Relaxed surfaces of Pd2Bi2Li (P-6m2)

Miller indices refer to the conventional cell with roughly a = 4.5 Å, c = 5.8 Å. A slab's termination, or an adsorbate's site, needn't be the most stable one. Unless it was free, the lattice is the bulk crystal's, which may come from another functional.

A (10-11) slab (6 Bi, 3 Li and 6 Pd atoms), relaxed in RPBE with the first 5 atoms held:
15
Lattice="4.5746 0 0 2.2873 7.0301 0 0 0 22.9201" pbc="T T F"
Bi 4.575 5.708 10.503
Pd 2.287 3.756 10.77
Bi 4.575 1.821 11.048
Li 2.287 1.077 12.139
Pd 2.287 6.171 12.417
Bi 4.575 0.526 7.448
Bi 2.287 4.252 7.552
Pd 4.575 5.854 7.733
Li 4.575 3.229 8.728
Pd 2.287 1.376 9.198
Bi 2.287 3.596 13.651
Pd 4.575 1.759 13.919
Pd 4.575 5.228 13.917
Bi 2.287 0.638 15.194
Li 2.287 6.076 15.156

A (10-11) slab (6 Bi, 3 Li and 6 Pd atoms), relaxed in RPBE with the first 9 atoms held:
15
Lattice="4.5746 0 0 2.2873 7.0301 0 0 0 22.9201" pbc="T T F"
Bi 4.575 0.526 6.198
Bi 2.287 4.252 6.302
Pd 4.575 5.854 6.483
Li 4.575 3.229 7.478
Pd 2.287 1.376 7.948
Bi 4.575 5.708 9.253
Pd 2.287 3.756 9.52
Bi 4.575 1.821 9.798
Li 2.287 1.077 10.889
Pd 2.287 6.332 11.023
Bi 2.287 3.719 12.366
Pd 4.575 5.399 12.566
Pd 4.575 1.909 12.671
Li 2.287 6.247 13.766
Bi 2.287 0.782 13.934

A (10-11) slab (6 Bi, 3 Li and 6 Pd atoms), relaxed in RPBE with the first 9 atoms held:
15
Lattice="4.5746 0 0 2.2873 7.0301 0 0 0 22.9201" pbc="T T F"
Bi 2.287 0.638 6.476
Li 2.287 6.076 6.514
Pd 4.575 1.759 7.751
Pd 4.575 5.228 7.753
Bi 2.287 3.596 8.019
Pd 2.287 6.171 9.253
Li 2.287 1.077 9.531
Bi 4.575 1.821 10.622
Pd 2.287 3.756 10.9
Bi 4.575 5.621 10.983
Pd 2.287 1.346 12.413
Li 4.575 3.199 12.934
Pd 4.575 5.815 13.778
Bi 4.575 0.467 14.149
Bi 2.287 4.231 14.062

A (10-11) slab with O added as an adsorbate (12 Bi, 6 Li, 1 O and 12 Pd atoms), relaxed in RPBE with the first 18 atoms held:
31
Lattice="2.2873 7.0301 0 -9.1491 0 0 0 0 22.9201" pbc="T T F"
Bi -4.575 0.526 6.198
Bi 0 0.526 6.198
Bi -6.862 4.252 6.302
Bi -2.287 4.252 6.302
Pd -4.575 5.854 6.483
Pd 0 5.854 6.483
Li -4.575 3.229 7.478
Li 0 3.229 7.478
Pd -6.862 1.376 7.948
Pd -2.287 1.376 7.948
Bi -4.575 5.708 9.253
Bi 0 5.708 9.253
Pd -6.862 3.756 9.52
Pd -2.287 3.756 9.52
Bi -4.575 1.821 9.798
Bi 0 1.821 9.798
Li -6.862 1.077 10.889
Li -2.287 1.077 10.889
Pd -6.672 6.199 11.038
Pd -2.397 6.296 11.043
Pd -4.42 4.221 11.795
Bi -1.655 3.889 12.307
Bi -7.118 3.689 12.464
Pd 0.09 6.116 12.503
Pd -0.264 1.319 12.782
Pd -4.993 1.476 12.76
Bi -4.828 6.628 13.31
Bi -2.657 1.334 14.271
Li -1.924 5.893 14.561
Li 1.301 5.931 14.861
O -0.372 6.447 15.303

A (10-11) slab with OH added as an adsorbate (12 Bi, 1 H, 6 Li, 1 O and 12 Pd atoms), relaxed in RPBE with the first 18 atoms held:
32
Lattice="2.2873 7.0301 0 -9.1491 0 0 0 0 22.9201" pbc="T T F"
Bi -4.575 0.526 6.198
Bi 0 0.526 6.198
Bi -6.862 4.252 6.302
Bi -2.287 4.252 6.302
Pd -4.575 5.854 6.483
Pd 0 5.854 6.483
Li -4.575 3.229 7.478
Li 0 3.229 7.478
Pd -6.862 1.376 7.948
Pd -2.287 1.376 7.948
Bi -4.575 5.708 9.253
Bi 0 5.708 9.253
Pd -6.862 3.756 9.52
Pd -2.287 3.756 9.52
Bi -4.575 1.821 9.798
Bi 0 1.821 9.798
Li -6.862 1.077 10.889
Li -2.287 1.077 10.889
Pd -6.676 6.137 11.11
Pd -2.365 6.329 11.063
Pd -4.365 4.347 11.924
Bi -1.566 3.874 12.315
Pd -5.018 1.632 12.704
Pd 0.128 6.142 12.681
Pd -0.193 1.375 12.752
Bi -7.072 3.712 12.77
Bi -4.832 6.804 13.329
Li -2.199 6.172 13.909
Bi -2.647 1.43 14.148
Li 1.677 6.139 14.862
O -6.947 4.441 15.085
H -6.175 4.011 15.479

A (10-11) slab (12 Bi, 6 Li and 12 Pd atoms), relaxed in RPBE with the first 18 atoms held:
30
Lattice="2.2873 7.0301 0 -9.1491 0 0 0 0 22.9201" pbc="T T F"
Bi -4.575 0.526 6.198
Bi 0 0.526 6.198
Bi -6.862 4.252 6.302
Bi -2.287 4.252 6.302
Pd -4.575 5.854 6.483
Pd 0 5.854 6.483
Li -4.575 3.229 7.478
Li 0 3.229 7.478
Pd -6.862 1.376 7.948
Pd -2.287 1.376 7.948
Bi -4.575 5.708 9.253
Bi 0 5.708 9.253
Pd -6.862 3.756 9.52
Pd -2.287 3.756 9.52
Bi -4.575 1.821 9.798
Bi 0 1.821 9.798
Li -6.862 1.077 10.889
Li -2.287 1.077 10.889
Pd -6.695 6.211 11.042
Pd -2.349 6.321 11.05
Pd -4.34 4.378 11.949
Bi -1.589 3.852 12.335
Bi -7.103 3.729 12.461
Pd -0.22 1.38 12.745
Pd -5.006 1.634 12.7
Pd 0.119 6.087 12.698
Bi -4.836 6.804 13.341
Li -2.212 6.165 13.892
Bi -2.663 1.39 14.17
Li 1.795 6.309 14.543
